Relaxed structures from a DFT study of Si on N's site at the I2 stacking fault on (0001) in InN (P63mc)

They can include metastable forms and reference structures, such as a clean host or a free molecule. Learned potentials proposed many of the starting structures, and made any amorphous part.

A guest at one site (In96N95Si, charge -1), relaxed in r2SCAN:
192
Lattice="10.6427 -6.1446 0 0 12.2892 0 -1.7738 -1.0241 22.9259" pbc="T T T"
In 3.758 -0.118 0.082
In 1.777 3.313 0.083
In 10.434 6.024 0.083
N 5.336 -3.08 2.17
N 8.875 -3.073 2.163
N 7.112 -0.004 2.171
N 5.318 3.072 2.163
N 8.857 3.064 2.171
N 7.081 6.141 2.171
N -0.001 6.163 2.17
N 3.551 6.163 2.171
N 1.775 9.225 2.163
N -0.059 -0.032 2.26
N 3.608 -0.032 2.258
N 1.775 3.143 2.258
In 1.775 1.026 2.764
In 8.839 -5.109 2.887
In 3.556 -2.077 2.886
In 7.101 -2.049 2.856
In 5.354 1.035 2.887
In 8.871 1.026 2.872
In -0.022 4.121 2.886
In 3.572 4.121 2.886
In 7.091 4.096 2.856
In 1.775 7.177 2.856
In 5.323 7.171 2.872
In -0.007 10.211 2.887
N 7.096 -2.046 5.028
N 1.775 1.027 4.971
N 8.871 1.027 5.039
N 7.097 4.099 5.028
N 1.775 7.171 5.028
N 5.323 7.171 5.039
N 8.856 -5.111 5.052
N 3.55 -2.061 5.051
N 5.336 1.034 5.052
N -0.012 4.108 5.051
N 3.562 4.107 5.052
N 0 10.228 5.052
In 5.329 -3.071 5.727
In 8.865 -3.066 5.731
In 0.009 0.007 5.682
In 3.541 0.007 5.682
In 7.101 -0.002 5.725
In 1.775 3.066 5.682
In 5.329 3.079 5.731
In 8.864 3.074 5.727
In 7.092 6.142 5.727
In 0.004 6.153 5.727
In 3.547 6.154 5.725
In 1.775 9.213 5.731
N 5.326 -3.071 7.891
N 8.87 -3.07 7.894
N 0.003 0.003 7.859
N 3.545 0.003 7.86
N 7.098 -0.001 7.888
N 1.773 3.072 7.859
N 5.323 3.075 7.894
N 8.866 3.075 7.891
N 7.094 6.143 7.891
N 0.002 6.151 7.891
N 3.547 6.15 7.888
N 1.775 9.219 7.894
In 8.875 -5.123 8.566
In 3.55 -2.04 8.567
In 7.098 -2.046 8.582
In 1.774 1.026 8.557
In 5.317 1.021 8.563
In 8.869 1.027 8.578
In 0.007 4.097 8.567
In 3.541 4.097 8.563
In 7.094 4.097 8.586
In 1.775 7.173 8.582
In 5.322 7.17 8.578
In -0.001 10.25 8.566
N 8.871 -5.123 10.739
N 3.55 -2.046 10.74
N 7.1 -2.047 10.748
N 1.773 1.024 10.731
N 5.319 1.019 10.735
N 8.866 1.027 10.745
N 0.003 4.099 10.74
N 3.541 4.098 10.735
N 1.776 7.173 10.748
N 5.321 7.166 10.745
N -0.001 10.245 10.739
N 7.091 4.095 10.754
In 7.096 -4.097 11.436
In 1.775 -1.022 11.437
In 5.325 -1.026 11.444
In 8.873 -1.02 11.444
In 0.001 2.05 11.437
In 3.548 2.049 11.428
In 7.087 2.044 11.444
In 1.773 5.126 11.444
In 5.313 5.117 11.444
In 8.867 5.12 11.444
In -0.001 8.195 11.436
In 3.552 8.196 11.444
N 7.089 -4.095 13.6
N 1.778 -1.027 13.609
N 5.328 -1.029 13.61
N 8.87 -1.016 13.61
N 7.085 2.041 13.61
N 0 2.053 13.609
N 3.552 2.051 13.594
N 1.773 5.129 13.61
N 5.31 5.115 13.61
N 8.863 5.117 13.615
N -0.001 8.186 13.6
N 3.555 8.189 13.61
In 5.322 -3.073 14.323
In 8.858 -3.067 14.295
In -0.001 -0.001 14.299
In 3.559 0.006 14.294
In 7.095 -0.002 14.325
In 1.785 3.079 14.294
In 5.318 3.07 14.322
In 8.865 3.057 14.296
In 0 6.145 14.323
In 3.546 6.145 14.324
In 7.08 6.149 14.296
In 1.773 9.204 14.295
N 8.845 -3.059 16.45
N 3.571 0.012 16.449
N 1.797 3.086 16.448
N 1.774 9.188 16.45
N 5.322 -3.074 16.485
N -0.001 -0.001 16.465
N 7.095 -0.002 16.486
N 8.866 3.043 16.45
N 5.318 3.07 16.484
N -0.001 6.145 16.485
N 3.546 6.144 16.486
N 7.069 6.156 16.45
In 1.805 -1.043 17.094
In 0 2.084 17.094
In 8.836 5.101 17.093
In 7.098 -4.1 17.188
In 5.322 -1.027 17.186
In 8.869 -1.023 17.187
In 3.543 2.045 17.188
In 7.092 2.046 17.186
In 1.772 5.121 17.186
In 5.318 5.118 17.186
In -0.001 8.196 17.188
In 3.549 8.191 17.186
N 1.829 -1.057 19.228
N 0 2.111 19.228
N 8.813 5.087 19.227
N 5.325 -1.033 19.347
N 8.874 -1.017 19.348
N 7.086 2.047 19.347
N 1.769 5.127 19.347
N 5.317 5.112 19.347
N 3.556 8.193 19.347
N 7.112 -4.107 19.356
N 3.53 2.037 19.356
N 0 8.212 19.356
In -0.001 -0.002 19.76
In 7.095 -0.001 20.04
In 3.547 6.144 20.04
In 5.335 -3.081 20.052
In 8.891 -3.074 20.053
In 3.536 -0.02 20.053
In 1.751 3.071 20.053
In 5.307 3.063 20.053
In 8.858 3.091 20.053
In 7.106 6.125 20.053
In 0 6.16 20.052
In 1.784 9.236 20.053
N 5.358 -3.092 22.222
N 8.831 -2.967 22.219
Si -0.001 -0.001 22.201
N 3.662 -0.017 22.219
N 7.097 -0.001 22.2
N 8.797 2.984 22.219
N 5.287 3.053 22.222
N 1.815 3.18 22.219
N 3.547 6.147 22.2
N 6.983 6.127 22.219
N 0.001 6.187 22.222
N 1.846 9.132 22.219
In 7.138 -4.121 22.908
In 5.389 -1.056 22.922
In 8.866 -0.951 22.921
In 3.507 2.025 22.908
In 7.034 2.007 22.922
In 5.255 5.089 22.921
In 1.779 5.196 22.922
In 0 8.243 22.908
In 3.609 8.154 22.921
